Relaxed structures: Pb(111) on VC(001) (rock salt structure)

The metal film is strained to fit the substrate, and the learned potential PET-MAD placed it. DFT then relaxed the substrate's upper half and the film's two nearest planes, with the rest of the film rigid.

The strained film alone (32 Pb atoms), relaxed in r2SCAN+rVV10:
32
Lattice="5.8524 0 0 0 14.6311 0 0 0 28.7948" pbc="T T F"
Pb 0.259 0.602 14.543
Pb 3.185 2.435 14.536
Pb 3.185 6.088 14.517
Pb 0.259 11.578 14.514
Pb 0.256 4.265 14.554
Pb 0.259 7.913 14.55
Pb 3.184 9.754 14.552
Pb 3.182 13.399 14.554
Pb 2.34 0.603 17.227
Pb 5.267 2.433 17.227
Pb 2.338 4.261 17.237
Pb 5.267 6.091 17.227
Pb 2.341 7.92 17.231
Pb 5.266 9.748 17.233
Pb 2.341 11.577 17.227
Pb 5.265 13.407 17.236
Pb 4.571 0.604 20.131
Pb 1.645 2.433 20.131
Pb 4.571 4.262 20.131
Pb 1.645 6.09 20.131
Pb 4.571 7.919 20.131
Pb 1.645 9.748 20.131
Pb 4.571 11.577 20.131
Pb 1.645 13.406 20.131
Pb 0.669 0.604 22.992
Pb 3.596 2.433 22.992
Pb 0.669 4.262 22.992
Pb 3.596 6.091 22.992
Pb 0.669 7.919 22.992
Pb 3.596 9.748 22.992
Pb 0.669 11.577 22.992
Pb 3.596 13.406 22.992

The substrate's slab alone (40 C and 40 V atoms), relaxed in r2SCAN+rVV10:
80
Lattice="5.8524 0 0 0 14.6311 0 0 0 28.7948" pbc="T T F"
C 1.462 1.463 5.5
C 4.389 1.463 5.5
C 1.462 4.389 5.5
C 4.389 4.389 5.5
C 1.462 7.315 5.5
C 4.389 7.315 5.5
C 1.462 10.241 5.5
C 4.389 10.241 5.5
C 1.462 13.168 5.5
C 4.389 13.168 5.5
V 0 0 5.676
V 2.926 0 5.676
V 0 2.926 5.676
V 2.926 2.926 5.676
V 0 5.852 5.676
V 2.926 5.852 5.676
V 0 8.778 5.676
V 2.926 8.778 5.676
V 0 11.704 5.676
V 2.926 11.704 5.676
C 0 0 7.616
C 2.926 0 7.616
V 1.463 1.463 7.616
V 4.389 1.463 7.616
C 0 2.926 7.616
C 2.926 2.926 7.616
V 1.463 4.389 7.616
V 4.389 4.389 7.616
C 0 5.853 7.616
C 2.926 5.853 7.616
V 1.463 7.316 7.616
V 4.389 7.316 7.616
C 0 8.779 7.616
C 2.926 8.779 7.616
V 1.463 10.242 7.616
V 4.389 10.242 7.616
C 0 11.705 7.616
C 2.926 11.705 7.616
V 1.463 13.168 7.616
V 4.389 13.168 7.616
V 0.001 0.001 9.634
V 2.927 0.001 9.634
V 0.001 2.927 9.634
V 2.927 2.927 9.634
V 0.001 5.853 9.634
V 2.927 5.853 9.634
V 0.001 8.779 9.634
V 2.927 8.779 9.634
V 0.001 11.706 9.634
V 2.927 11.706 9.634
C 1.464 1.464 9.718
C 4.39 1.464 9.718
C 1.464 4.39 9.718
C 4.39 4.39 9.718
C 1.464 7.316 9.718
C 4.39 7.316 9.718
C 1.464 10.242 9.718
C 4.39 10.242 9.718
C 1.464 13.168 9.718
C 4.39 13.168 9.718
V 1.464 1.464 11.632
V 4.39 1.464 11.632
V 1.464 4.39 11.632
V 4.39 4.39 11.632
V 1.464 7.316 11.632
V 4.39 7.316 11.632
V 1.464 10.242 11.632
V 4.39 10.242 11.632
V 1.464 13.169 11.632
V 4.39 13.169 11.632
C 0 0.001 11.8
C 2.927 0.001 11.8
C 0 2.927 11.8
C 2.927 2.927 11.8
C 0 5.853 11.8
C 2.927 5.853 11.8
C 0 8.779 11.8
C 2.927 8.779 11.8
C 0 11.706 11.8
C 2.927 11.706 11.8

The strained film alone (32 Pb atoms), relaxed in r2SCAN+rVV10:
32
Lattice="5.8524 0 0 0 14.6311 0 0 0 28.7948" pbc="T T F"
Pb 0.869 0.606 14.066
Pb 3.796 2.435 14.066
Pb 0.869 4.264 14.066
Pb 3.796 6.093 14.066
Pb 0.869 7.922 14.066
Pb 3.796 9.751 14.066
Pb 0.869 11.58 14.066
Pb 3.796 13.409 14.066
Pb 2.908 0.606 16.744
Pb 5.835 2.435 16.744
Pb 2.908 4.264 16.744
Pb 5.835 6.093 16.744
Pb 2.908 7.921 16.744
Pb 5.835 9.75 16.744
Pb 2.908 11.579 16.744
Pb 5.835 13.408 16.744
Pb 5.052 0.607 19.621
Pb 2.125 2.436 19.621
Pb 5.052 4.264 19.621
Pb 2.125 6.093 19.621
Pb 5.052 7.922 19.621
Pb 2.125 9.751 19.621
Pb 5.052 11.58 19.621
Pb 2.125 13.409 19.621
Pb 1.15 0.607 22.481
Pb 4.076 2.436 22.481
Pb 1.15 4.264 22.481
Pb 4.076 6.093 22.481
Pb 1.15 7.922 22.481
Pb 4.076 9.751 22.481
Pb 1.15 11.58 22.481
Pb 4.076 13.409 22.481
